Relaxed structures from a DFT study of an adlayer of atomic Cl on Si-terminated NiSi2(111)

They can include metastable forms and reference structures, such as a clean host or a free molecule. Learned potentials proposed many of the starting structures, and made any amorphous part.

A slab (Cl10Ni36Si72), relaxed in rev-vdW-DF2 with the first 54 atoms held:
118
Lattice="11.5344 0 0 -5.7672 9.9891 0 0 0 27.5" pbc="T T F"
Si 0 2.22 6
Si 3.845 2.22 6
Si 7.69 2.22 6
Si -1.922 5.55 6
Si 1.922 5.55 6
Si 5.767 5.55 6
Si -3.845 8.879 6
Si 0 8.879 6
Si 3.845 8.879 6
Ni 1.922 1.11 6.785
Ni 5.767 1.11 6.785
Ni 9.612 1.11 6.785
Ni 0 4.44 6.785
Ni 3.845 4.44 6.785
Ni 7.69 4.44 6.785
Ni -1.922 7.769 6.785
Ni 1.922 7.769 6.785
Ni 5.767 7.769 6.785
Si 0 0 7.57
Si 3.845 0 7.57
Si 7.69 0 7.57
Si -1.922 3.33 7.57
Si 1.922 3.33 7.57
Si 5.767 3.33 7.57
Si -3.845 6.659 7.57
Si 0 6.659 7.57
Si 3.845 6.659 7.57
Si 1.922 1.11 9.139
Si 5.767 1.11 9.139
Si 9.612 1.11 9.139
Si 0 4.44 9.139
Si 3.845 4.44 9.139
Si 7.69 4.44 9.139
Si -1.922 7.769 9.139
Si 1.922 7.769 9.139
Si 5.767 7.769 9.139
Ni 0 0 9.924
Ni 3.845 0 9.924
Ni 7.69 0 9.924
Ni -1.922 3.33 9.924
Ni 1.922 3.33 9.924
Ni 5.767 3.33 9.924
Ni -3.845 6.659 9.924
Ni 0 6.659 9.924
Ni 3.845 6.659 9.924
Si 0 2.22 10.709
Si 3.845 2.22 10.709
Si 7.69 2.22 10.709
Si -1.922 5.55 10.709
Si 1.922 5.55 10.709
Si 5.767 5.55 10.709
Si -3.845 8.879 10.709
Si 0 8.879 10.709
Si 3.845 8.879 10.709
Si -1.893 3.307 12.292
Si 1.947 3.311 12.315
Si 5.787 3.307 12.292
Si -3.821 6.642 12.3
Si 0.029 6.653 12.297
Si 3.867 6.651 12.296
Si -5.744 9.962 12.3
Si -1.895 9.963 12.302
Si 1.946 9.975 12.278
Ni 0.017 2.183 13.044
Ni 3.879 2.182 13.044
Ni 7.716 2.206 12.989
Ni -1.894 5.535 13.032
Ni 5.791 5.534 13.032
Ni -3.818 8.85 13.036
Ni 0.042 8.869 13.04
Ni 3.856 8.868 13.035
Ni 1.948 5.56 13.061
Si 1.948 1.077 13.833
Si 0.021 4.412 13.786
Si 3.875 4.411 13.789
Si 7.716 4.413 13.825
Si -1.877 7.763 13.822
Si 5.772 7.763 13.823
Si 5.813 1.087 13.888
Si 9.62 1.085 13.886
Si 1.952 7.772 13.924
Si 7.731 2.21 15.362
Si 0.014 2.126 15.526
Si 3.918 2.127 15.529
Si -1.889 5.488 15.49
Si 1.968 5.463 15.527
Si 5.821 5.487 15.489
Si -3.8 8.814 15.523
Si 0.08 8.858 15.492
Si 3.851 8.856 15.486
Ni 0.036 4.346 16.017
Ni 3.9 4.346 16.02
Ni 1.967 1.034 16.078
Ni 7.734 4.383 16.088
Ni -1.864 7.724 16.059
Ni 5.798 7.724 16.058
Ni 5.887 1.085 16.177
Ni 9.581 1.083 16.174
Ni 1.969 7.634 16.202
Si 1.966 3.246 16.916
Si -0.029 6.52 16.92
Si 3.969 6.519 16.929
Si -1.885 3.298 16.991
Si 5.816 3.303 16.999
Si -3.803 6.609 16.963
Si -1.849 9.936 16.99
Si 5.778 9.934 16.991
Si 7.735 0.677 17.588
Cl 1.966 8.625 18.259
Cl 1.966 3.3 18.983
Cl -1.564 3.511 19.021
Cl 5.502 3.514 19.03
Cl -0.118 6.438 18.989
Cl 4.055 6.442 18.999
Cl -3.799 6.656 19.032
Cl -1.843 9.91 19.064
Cl 5.774 9.91 19.065
Cl 7.736 1.34 19.559

A slab (Cl10Ni36Si72), relaxed in rev-vdW-DF2 with the first 54 atoms held:
118
Lattice="11.5344 0 0 -5.7672 9.9891 0 0 0 27.5" pbc="T T F"
Si 0 2.22 6
Si 3.845 2.22 6
Si 7.69 2.22 6
Si -1.922 5.55 6
Si 1.922 5.55 6
Si 5.767 5.55 6
Si -3.845 8.879 6
Si 0 8.879 6
Si 3.845 8.879 6
Ni 1.922 1.11 6.785
Ni 5.767 1.11 6.785
Ni 9.612 1.11 6.785
Ni 0 4.44 6.785
Ni 3.845 4.44 6.785
Ni 7.69 4.44 6.785
Ni -1.922 7.769 6.785
Ni 1.922 7.769 6.785
Ni 5.767 7.769 6.785
Si 0 0 7.57
Si 3.845 0 7.57
Si 7.69 0 7.57
Si -1.922 3.33 7.57
Si 1.922 3.33 7.57
Si 5.767 3.33 7.57
Si -3.845 6.659 7.57
Si 0 6.659 7.57
Si 3.845 6.659 7.57
Si 1.922 1.11 9.139
Si 5.767 1.11 9.139
Si 9.612 1.11 9.139
Si 0 4.44 9.139
Si 3.845 4.44 9.139
Si 7.69 4.44 9.139
Si -1.922 7.769 9.139
Si 1.922 7.769 9.139
Si 5.767 7.769 9.139
Ni 0 0 9.924
Ni 3.845 0 9.924
Ni 7.69 0 9.924
Ni -1.922 3.33 9.924
Ni 1.922 3.33 9.924
Ni 5.767 3.33 9.924
Ni -3.845 6.659 9.924
Ni 0 6.659 9.924
Ni 3.845 6.659 9.924
Si 0 2.22 10.709
Si 3.845 2.22 10.709
Si 7.69 2.22 10.709
Si -1.922 5.55 10.709
Si 1.922 5.55 10.709
Si 5.767 5.55 10.709
Si -3.845 8.879 10.709
Si 0 8.879 10.709
Si 3.845 8.879 10.709
Si -1.888 3.306 12.289
Si 1.94 3.32 12.282
Si 5.782 3.295 12.277
Si -3.819 6.636 12.307
Si 0.039 6.632 12.291
Si 3.884 6.64 12.269
Si -5.738 9.984 12.287
Si -1.902 9.974 12.307
Si 1.958 9.973 12.28
Ni 7.726 2.194 13.026
Ni -1.874 5.515 13.048
Ni 1.976 5.541 13.028
Ni 5.792 5.499 13.007
Ni 3.884 8.863 13.037
Ni 0.031 2.209 13.057
Ni 3.843 2.212 13.065
Ni -3.838 8.873 13.074
Ni 0.055 8.855 13.055
Si 5.78 1.117 13.8
Si 7.723 4.407 13.838
Si -1.892 7.745 13.758
Si 1.933 1.104 13.943
Si 9.661 1.086 13.866
Si 0.074 4.422 13.908
Si 1.978 7.738 13.889
Si 5.774 7.712 13.87
Si 3.864 4.418 13.961
Si 7.724 2.195 15.43
Si 5.817 5.433 15.389
Si 2.018 5.58 15.421
Si 3.855 8.808 15.429
Si 0.056 2.216 15.505
Si 3.802 2.243 15.531
Si -1.858 5.462 15.509
Si -3.876 8.771 15.53
Si 0.01 8.857 15.469
Ni 5.761 1.116 16.032
Ni -1.918 7.699 15.978
Ni 9.659 1.068 16.123
Ni 7.742 4.379 16.104
Ni 5.747 7.597 16.138
Ni 1.91 0.957 16.223
Ni 0.122 4.43 16.186
Ni 1.879 7.795 16.174
Ni 3.873 4.467 16.315
Si 7.68 0.11 16.869
Si -0.06 6.632 16.933
Si -1.843 9.877 16.87
Si -1.857 3.296 17.019
Si 5.83 3.277 17.024
Si 7.733 6.576 16.954
Si 5.682 9.781 16.972
Si 1.953 4.003 17.617
Si 4.474 6.324 17.618
Cl 1.884 1.939 18.286
Cl 2.797 7.562 18.288
Cl -1.622 9.816 18.931
Cl 6.002 2.812 19.048
Cl -3.467 6.83 18.977
Cl -0.254 6.823 18.98
Cl 5.558 9.673 19.049
Cl -1.784 3.267 19.096
Cl 5.116 5.933 19.547
Cl 1.986 4.639 19.607

A slab (Cl11Ni36Si72), relaxed in rev-vdW-DF2 with the first 54 atoms held:
119
Lattice="11.5344 0 0 -5.7672 9.9891 0 0 0 27.5" pbc="T T F"
Si 0 2.22 6
Si 3.845 2.22 6
Si 7.69 2.22 6
Si -1.922 5.55 6
Si 1.922 5.55 6
Si 5.767 5.55 6
Si -3.845 8.879 6
Si 0 8.879 6
Si 3.845 8.879 6
Ni 1.922 1.11 6.785
Ni 5.767 1.11 6.785
Ni 9.612 1.11 6.785
Ni 0 4.44 6.785
Ni 3.845 4.44 6.785
Ni 7.69 4.44 6.785
Ni -1.922 7.769 6.785
Ni 1.922 7.769 6.785
Ni 5.767 7.769 6.785
Si 0 0 7.57
Si 3.845 0 7.57
Si 7.69 0 7.57
Si -1.922 3.33 7.57
Si 1.922 3.33 7.57
Si 5.767 3.33 7.57
Si -3.845 6.659 7.57
Si 0 6.659 7.57
Si 3.845 6.659 7.57
Si 1.922 1.11 9.139
Si 5.767 1.11 9.139
Si 9.612 1.11 9.139
Si 0 4.44 9.139
Si 3.845 4.44 9.139
Si 7.69 4.44 9.139
Si -1.922 7.769 9.139
Si 1.922 7.769 9.139
Si 5.767 7.769 9.139
Ni 0 0 9.924
Ni 3.845 0 9.924
Ni 7.69 0 9.924
Ni -1.922 3.33 9.924
Ni 1.922 3.33 9.924
Ni 5.767 3.33 9.924
Ni -3.845 6.659 9.924
Ni 0 6.659 9.924
Ni 3.845 6.659 9.924
Si 0 2.22 10.709
Si 3.845 2.22 10.709
Si 7.69 2.22 10.709
Si -1.922 5.55 10.709
Si 1.922 5.55 10.709
Si 5.767 5.55 10.709
Si -3.845 8.879 10.709
Si 0 8.879 10.709
Si 3.845 8.879 10.709
Si 0.028 0.001 12.292
Si -1.909 3.311 12.291
Si 1.948 3.331 12.27
Si 5.783 3.303 12.278
Si -3.82 6.633 12.309
Si 0.031 6.642 12.308
Si 3.894 6.643 12.287
Si -1.891 9.985 12.289
Si 1.953 9.985 12.294
Ni 0.027 2.221 13.029
Ni 3.847 2.21 13.02
Ni 7.698 2.206 13.035
Ni 1.983 5.547 13.004
Ni 0.038 8.889 13.046
Ni 3.884 8.878 13.04
Ni -1.901 5.507 13.074
Ni 5.799 5.498 13.066
Ni -3.821 8.884 13.058
Si 9.629 1.124 13.823
Si 5.789 7.727 13.775
Si -1.881 7.757 13.755
Si 1.959 7.761 13.835
Si 1.943 1.115 13.89
Si 5.767 1.128 13.904
Si 0.071 4.431 13.861
Si 3.882 4.403 13.94
Si 7.716 4.393 13.936
Si 0.089 2.209 15.44
Si 3.8 2.196 15.408
Si 2.045 5.564 15.381
Si 7.693 2.189 15.48
Si 5.812 5.412 15.529
Si -1.776 5.494 15.535
Si -3.791 8.81 15.496
Si 3.895 8.846 15.487
Si 0.09 8.888 15.503
Ni -1.82 7.726 15.976
Ni 5.808 7.665 15.996
Ni 9.652 1.101 16.054
Ni 0.201 4.442 16.131
Ni 1.999 7.75 16.101
Ni 1.936 0.974 16.172
Ni 5.745 1.131 16.18
Ni 7.87 4.408 16.213
Ni 3.859 4.357 16.281
Si -3.742 6.685 16.863
Si -1.831 9.865 16.936
Si 5.719 9.854 16.891
Si 7.725 0 16.998
Si -1.658 3.269 16.971
Si 3.912 6.623 16.994
Si 0.093 6.663 16.953
Si 5.208 2.937 17.613
Si 1.955 4 17.594
Cl 1.818 1.951 18.23
Cl 7.046 3.883 18.274
Cl -3.761 6.882 18.921
Cl -1.47 3.232 19.044
Cl 4.262 6.749 19.03
Cl -0.281 6.861 18.974
Cl -1.928 9.617 18.984
Cl 5.575 9.725 18.955
Cl 7.716 0.052 19.073
Cl 1.891 4.69 19.546
Cl 4.657 2.67 19.613

A slab (Cl11Ni36Si72), relaxed in rev-vdW-DF2 with the first 54 atoms held:
119
Lattice="11.5344 0 0 -5.7672 9.9891 0 0 0 27.5" pbc="T T F"
Si 0 2.22 6
Si 3.845 2.22 6
Si 7.69 2.22 6
Si -1.922 5.55 6
Si 1.922 5.55 6
Si 5.767 5.55 6
Si -3.845 8.879 6
Si 0 8.879 6
Si 3.845 8.879 6
Ni 1.922 1.11 6.785
Ni 5.767 1.11 6.785
Ni 9.612 1.11 6.785
Ni 0 4.44 6.785
Ni 3.845 4.44 6.785
Ni 7.69 4.44 6.785
Ni -1.922 7.769 6.785
Ni 1.922 7.769 6.785
Ni 5.767 7.769 6.785
Si 0 0 7.57
Si 3.845 0 7.57
Si 7.69 0 7.57
Si -1.922 3.33 7.57
Si 1.922 3.33 7.57
Si 5.767 3.33 7.57
Si -3.845 6.659 7.57
Si 0 6.659 7.57
Si 3.845 6.659 7.57
Si 1.922 1.11 9.139
Si 5.767 1.11 9.139
Si 9.612 1.11 9.139
Si 0 4.44 9.139
Si 3.845 4.44 9.139
Si 7.69 4.44 9.139
Si -1.922 7.769 9.139
Si 1.922 7.769 9.139
Si 5.767 7.769 9.139
Ni 0 0 9.924
Ni 3.845 0 9.924
Ni 7.69 0 9.924
Ni -1.922 3.33 9.924
Ni 1.922 3.33 9.924
Ni 5.767 3.33 9.924
Ni -3.845 6.659 9.924
Ni 0 6.659 9.924
Ni 3.845 6.659 9.924
Si 0 2.22 10.709
Si 3.845 2.22 10.709
Si 7.69 2.22 10.709
Si -1.922 5.55 10.709
Si 1.922 5.55 10.709
Si 5.767 5.55 10.709
Si -3.845 8.879 10.709
Si 0 8.879 10.709
Si 3.845 8.879 10.709
Si -1.902 3.319 12.275
Si 1.946 3.314 12.291
Si 5.79 3.313 12.293
Si 0.031 6.63 12.289
Si 3.866 6.643 12.299
Si 7.703 6.628 12.288
Si -5.74 9.976 12.286
Si -1.901 9.973 12.311
Si 1.94 9.977 12.288
Ni 0.009 2.216 13.045
Ni 7.727 2.215 13.049
Ni -1.898 5.532 12.988
Ni 1.95 5.515 13.047
Ni 5.786 5.513 13.045
Ni 3.868 8.9 13.018
Ni 3.868 2.221 13.077
Ni -3.829 8.847 13.051
Ni 0.029 8.847 13.052
Si 1.92 1.094 13.779
Si 5.812 1.094 13.78
Si 9.638 1.105 13.921
Si 0.023 4.433 13.896
Si 3.87 4.432 13.946
Si 7.716 4.433 13.896
Si -1.899 7.726 13.853
Si 1.957 7.728 13.85
Si 5.78 7.726 13.85
Si -1.885 5.511 15.351
Si 3.881 8.807 15.375
Si 3.883 2.112 15.545
Si -0.015 2.167 15.475
Si 7.777 2.165 15.481
Si 1.965 5.465 15.499
Si 5.799 5.463 15.498
Si -3.823 8.747 15.502
Si 0.049 8.748 15.504
Ni 1.94 1.011 15.997
Ni 5.824 1.01 15.999
Ni -1.887 7.663 16.125
Ni 2.023 7.667 16.118
Ni 5.74 7.666 16.118
Ni 9.652 0.933 16.229
Ni 3.885 4.266 16.227
Ni -0.032 4.404 16.175
Ni 7.799 4.402 16.174
Si 1.842 3.187 16.936
Si 5.924 3.188 16.94
Si -5.646 9.832 16.919
Si 1.878 9.835 16.916
Si -1.889 9.89 16.903
Si 0.069 6.605 17.056
Si 7.689 6.604 17.058
Si 3.88 7.263 17.524
Si -1.885 3.991 17.584
Cl 9.654 1.935 18.274
Cl 3.877 5.263 18.299
Cl 7.208 0.003 18.929
Cl -5.207 9.983 18.932
Cl 3.883 0.049 18.964
Cl 1.738 3.068 19.008
Cl 6.033 3.077 19.013
Cl 0.454 6.79 19.09
Cl 7.301 6.781 19.092
Cl 3.88 8.079 19.438
Cl -1.886 4.68 19.545

A slab (Cl11Ni36Si72), relaxed in rev-vdW-DF2 with the first 54 atoms held:
119
Lattice="11.5344 0 0 -5.7672 9.9891 0 0 0 27.5" pbc="T T F"
Si 0 2.22 6
Si 3.845 2.22 6
Si 7.69 2.22 6
Si -1.922 5.55 6
Si 1.922 5.55 6
Si 5.767 5.55 6
Si -3.845 8.879 6
Si 0 8.879 6
Si 3.845 8.879 6
Ni 1.922 1.11 6.785
Ni 5.767 1.11 6.785
Ni 9.612 1.11 6.785
Ni 0 4.44 6.785
Ni 3.845 4.44 6.785
Ni 7.69 4.44 6.785
Ni -1.922 7.769 6.785
Ni 1.922 7.769 6.785
Ni 5.767 7.769 6.785
Si 0 0 7.57
Si 3.845 0 7.57
Si 7.69 0 7.57
Si -1.922 3.33 7.57
Si 1.922 3.33 7.57
Si 5.767 3.33 7.57
Si -3.845 6.659 7.57
Si 0 6.659 7.57
Si 3.845 6.659 7.57
Si 1.922 1.11 9.139
Si 5.767 1.11 9.139
Si 9.612 1.11 9.139
Si 0 4.44 9.139
Si 3.845 4.44 9.139
Si 7.69 4.44 9.139
Si -1.922 7.769 9.139
Si 1.922 7.769 9.139
Si 5.767 7.769 9.139
Ni 0 0 9.924
Ni 3.845 0 9.924
Ni 7.69 0 9.924
Ni -1.922 3.33 9.924
Ni 1.922 3.33 9.924
Ni 5.767 3.33 9.924
Ni -3.845 6.659 9.924
Ni 0 6.659 9.924
Ni 3.845 6.659 9.924
Si 0 2.22 10.709
Si 3.845 2.22 10.709
Si 7.69 2.22 10.709
Si -1.922 5.55 10.709
Si 1.922 5.55 10.709
Si 5.767 5.55 10.709
Si -3.845 8.879 10.709
Si 0 8.879 10.709
Si 3.845 8.879 10.709
Si -1.874 3.308 12.297
Si 1.952 3.311 12.272
Si 5.801 3.31 12.279
Si -3.809 6.644 12.305
Si 0.056 6.627 12.295
Si 3.876 6.643 12.272
Si -5.749 9.978 12.296
Si -1.891 9.965 12.305
Si 1.966 9.958 12.297
Ni 3.875 2.211 13.003
Ni 7.742 2.19 13.028
Ni 1.986 5.513 13.049
Ni 5.79 5.527 13.003
Ni 0.046 2.208 13.053
Ni -1.852 5.514 13.056
Ni 0.066 8.836 13.056
Ni 3.878 8.846 13.053
Ni -3.841 8.877 13.057
Si 5.796 1.095 13.782
Si 9.673 1.075 13.84
Si 7.717 4.422 13.782
Si -1.899 7.756 13.762
Si 1.954 1.115 13.91
Si 0.087 4.42 13.932
Si 3.883 4.418 13.944
Si 1.982 7.704 13.932
Si 5.778 7.739 13.91
Si 3.902 2.215 15.38
Si 5.8 5.503 15.38
Si 0.061 2.241 15.512
Si 7.725 2.199 15.457
Si 2.015 5.496 15.479
Si -1.933 5.562 15.489
Si 3.857 8.815 15.512
Si -3.906 8.914 15.538
Si -0.017 8.883 15.489
Ni 5.784 1.108 16.024
Ni 7.7 4.426 16.024
Ni -1.992 7.81 15.981
Ni 9.662 1.081 16.073
Ni 1.999 1.167 16.2
Ni -0.042 4.498 16.195
Ni 5.756 7.675 16.2
Ni 1.851 7.776 16.195
Ni 3.96 4.373 16.286
Si 7.681 0.077 16.938
Si 9.541 3.299 16.938
Si -0.167 6.756 16.912
Si 5.887 3.26 17
Si -3.815 6.631 16.951
Si -5.741 9.974 17.025
Si -1.884 9.977 16.951
Si 2.602 2.967 17.628
Si 4.499 6.252 17.628
Cl 0.87 4.067 18.246
Cl 2.68 7.202 18.246
Cl 7.697 0.132 19.01
Cl 6.255 3.048 19.015
Cl 9.502 3.258 19.01
Cl -3.501 6.652 18.989
Cl -0.288 6.826 18.984
Cl -1.744 9.695 18.989
Cl -5.749 9.978 19.101
Cl 3.135 2.673 19.619
Cl 5.02 5.938 19.619

A slab (Cl11Ni36Si72), relaxed in rev-vdW-DF2 with the first 54 atoms held:
119
Lattice="11.5344 0 0 -5.7672 9.9891 0 0 0 27.5" pbc="T T F"
Si 0 2.22 6
Si 3.845 2.22 6
Si 7.69 2.22 6
Si -1.922 5.55 6
Si 1.922 5.55 6
Si 5.767 5.55 6
Si -3.845 8.879 6
Si 0 8.879 6
Si 3.845 8.879 6
Ni 1.922 1.11 6.785
Ni 5.767 1.11 6.785
Ni 9.612 1.11 6.785
Ni 0 4.44 6.785
Ni 3.845 4.44 6.785
Ni 7.69 4.44 6.785
Ni -1.922 7.769 6.785
Ni 1.922 7.769 6.785
Ni 5.767 7.769 6.785
Si 0 0 7.57
Si 3.845 0 7.57
Si 7.69 0 7.57
Si -1.922 3.33 7.57
Si 1.922 3.33 7.57
Si 5.767 3.33 7.57
Si -3.845 6.659 7.57
Si 0 6.659 7.57
Si 3.845 6.659 7.57
Si 1.922 1.11 9.139
Si 5.767 1.11 9.139
Si 9.612 1.11 9.139
Si 0 4.44 9.139
Si 3.845 4.44 9.139
Si 7.69 4.44 9.139
Si -1.922 7.769 9.139
Si 1.922 7.769 9.139
Si 5.767 7.769 9.139
Ni 0 0 9.924
Ni 3.845 0 9.924
Ni 7.69 0 9.924
Ni -1.922 3.33 9.924
Ni 1.922 3.33 9.924
Ni 5.767 3.33 9.924
Ni -3.845 6.659 9.924
Ni 0 6.659 9.924
Ni 3.845 6.659 9.924
Si 0 2.22 10.709
Si 3.845 2.22 10.709
Si 7.69 2.22 10.709
Si -1.922 5.55 10.709
Si 1.922 5.55 10.709
Si 5.767 5.55 10.709
Si -3.845 8.879 10.709
Si 0 8.879 10.709
Si 3.845 8.879 10.709
Si -1.879 3.3 12.296
Si 1.953 3.326 12.274
Si 5.798 3.327 12.286
Si -3.805 6.621 12.31
Si 0.037 6.624 12.297
Si 3.866 6.646 12.273
Si -5.735 9.966 12.284
Si -1.896 9.977 12.31
Si 1.948 9.965 12.29
Ni 0.051 2.199 13.035
Ni 3.877 2.239 13.027
Ni 7.728 2.199 13.034
Ni -3.825 8.847 13.046
Ni 0.041 8.837 13.04
Ni 3.874 8.869 12.994
Ni -1.857 5.492 13.078
Ni 1.968 5.529 13.053
Ni 5.773 5.542 13.052
Si 5.799 1.08 13.795
Si 9.668 1.094 13.84
Si 7.694 4.426 13.792
Si -1.894 7.736 13.79
Si 1.954 1.086 13.852
Si 0.085 4.404 13.937
Si 1.976 7.728 13.901
Si 5.77 7.754 13.899
Si 3.86 4.434 13.98
Si 3.901 2.137 15.392
Si 3.863 8.892 15.359
Si 0.067 2.176 15.468
Si 7.706 2.152 15.471
Si -1.916 5.476 15.547
Si 1.996 5.495 15.492
Si 5.709 5.532 15.507
Si -3.85 8.81 15.511
Si 0.051 8.803 15.493
Ni 5.785 1.019 16.043
Ni 7.658 4.402 16.014
Ni -1.912 7.694 16.02
Ni 1.989 1.027 16.115
Ni 9.642 1.071 16.097
Ni -0.018 4.421 16.202
Ni 2.02 7.761 16.18
Ni 5.71 7.773 16.189
Ni 3.866 4.215 16.318
Si 9.524 3.263 16.938
Si 7.66 6.615 16.934
Si -1.874 9.874 16.937
Si 0.033 0.016 17.038
Si 5.883 3.174 16.956
Si 0.034 6.706 16.957
Si 1.939 9.977 17.021
Si 2.48 2.678 17.559
Si 3.871 7.378 17.599
Cl 0.846 3.854 18.252
Cl 3.837 5.332 18.298
Cl -1.879 9.398 18.949
Cl 6.205 3.296 18.993
Cl 9.431 3.331 19.01
Cl 7.683 6.549 19.003
Cl 0.025 6.757 19.035
Cl 7.39 0.208 19.055
Cl 0.29 0.37 19.076
Cl 3.191 2.386 19.486
Cl 3.913 8.051 19.569

A slab (Cl13Ni36Si72), relaxed in rev-vdW-DF2 with the first 54 atoms held:
121
Lattice="11.5344 0 0 -5.7672 9.9891 0 0 0 27.5" pbc="T T F"
Si 0 2.22 6
Si 3.845 2.22 6
Si 7.69 2.22 6
Si -1.922 5.55 6
Si 1.922 5.55 6
Si 5.767 5.55 6
Si -3.845 8.879 6
Si 0 8.879 6
Si 3.845 8.879 6
Ni 1.922 1.11 6.785
Ni 5.767 1.11 6.785
Ni 9.612 1.11 6.785
Ni 0 4.44 6.785
Ni 3.845 4.44 6.785
Ni 7.69 4.44 6.785
Ni -1.922 7.769 6.785
Ni 1.922 7.769 6.785
Ni 5.767 7.769 6.785
Si 0 0 7.57
Si 3.845 0 7.57
Si 7.69 0 7.57
Si -1.922 3.33 7.57
Si 1.922 3.33 7.57
Si 5.767 3.33 7.57
Si -3.845 6.659 7.57
Si 0 6.659 7.57
Si 3.845 6.659 7.57
Si 1.922 1.11 9.139
Si 5.767 1.11 9.139
Si 9.612 1.11 9.139
Si 0 4.44 9.139
Si 3.845 4.44 9.139
Si 7.69 4.44 9.139
Si -1.922 7.769 9.139
Si 1.922 7.769 9.139
Si 5.767 7.769 9.139
Ni 0 0 9.924
Ni 3.845 0 9.924
Ni 7.69 0 9.924
Ni -1.922 3.33 9.924
Ni 1.922 3.33 9.924
Ni 5.767 3.33 9.924
Ni -3.845 6.659 9.924
Ni 0 6.659 9.924
Ni 3.845 6.659 9.924
Si 0 2.22 10.709
Si 3.845 2.22 10.709
Si 7.69 2.22 10.709
Si -1.922 5.55 10.709
Si 1.922 5.55 10.709
Si 5.767 5.55 10.709
Si -3.845 8.879 10.709
Si 0 8.879 10.709
Si 3.845 8.879 10.709
Si 0.022 0.018 12.275
Si 3.866 0.003 12.298
Si -1.909 3.307 12.267
Si 1.933 3.344 12.264
Si 5.786 3.273 12.268
Si 0.038 6.643 12.301
Si 3.898 6.637 12.282
Si 7.704 6.622 12.3
Si 1.975 9.98 12.282
Ni 0.012 2.243 13.042
Ni 3.815 2.218 13.039
Ni 5.801 5.457 13.042
Ni 3.909 8.877 13.045
Ni 7.728 2.185 13.062
Ni -1.892 5.505 13.053
Ni 1.977 5.56 13.052
Ni -3.849 8.885 13.057
Ni 0.058 8.892 13.059
Si -1.896 7.761 13.707
Si 5.793 7.675 13.843
Si 1.882 1.123 13.91
Si 9.655 1.098 13.942
Si 5.76 1.157 13.875
Si 0.084 4.439 13.939
Si 1.98 7.78 13.868
Si 3.867 4.413 13.986
Si 7.753 4.369 13.964
Si 3.698 2.226 15.428
Si -0.003 2.259 15.439
Si 5.886 5.283 15.437
Si -1.804 5.555 15.427
Si 2.078 5.614 15.445
Si 3.945 8.723 15.422
Si 7.752 2.207 15.479
Si -3.856 8.79 15.459
Si 0.026 8.949 15.463
Ni -1.872 7.778 15.923
Ni 5.659 1.2 16.125
Ni 5.833 7.483 16.089
Ni 1.923 7.854 16.136
Ni 9.666 0.903 16.201
Ni 1.827 0.961 16.183
Ni 8.001 4.408 16.322
Ni 0.153 4.521 16.253
Ni 3.892 4.387 16.389
Si 7.535 0.117 16.933
Si -3.696 6.68 16.908
Si -0.015 6.76 16.892
Si 5.769 9.606 16.949
Si -1.912 9.908 16.887
Si 5.198 2.907 17.63
Si -1.527 3.957 17.624
Si 1.951 4.03 17.626
Si 4.549 6.274 17.6
Cl 9.861 1.907 18.228
Cl 1.705 1.977 18.244
Cl 2.886 7.519 18.194
Cl 7.07 3.808 18.296
Cl -3.502 6.922 18.938
Cl -0.112 7.189 18.905
Cl -2.016 9.691 18.933
Cl 7.324 0.213 19.009
Cl 5.755 9.409 19.025
Cl 4.636 2.618 19.617
Cl -1.56 4.5 19.64
Cl 1.917 4.729 19.581
Cl 5.083 5.992 19.595
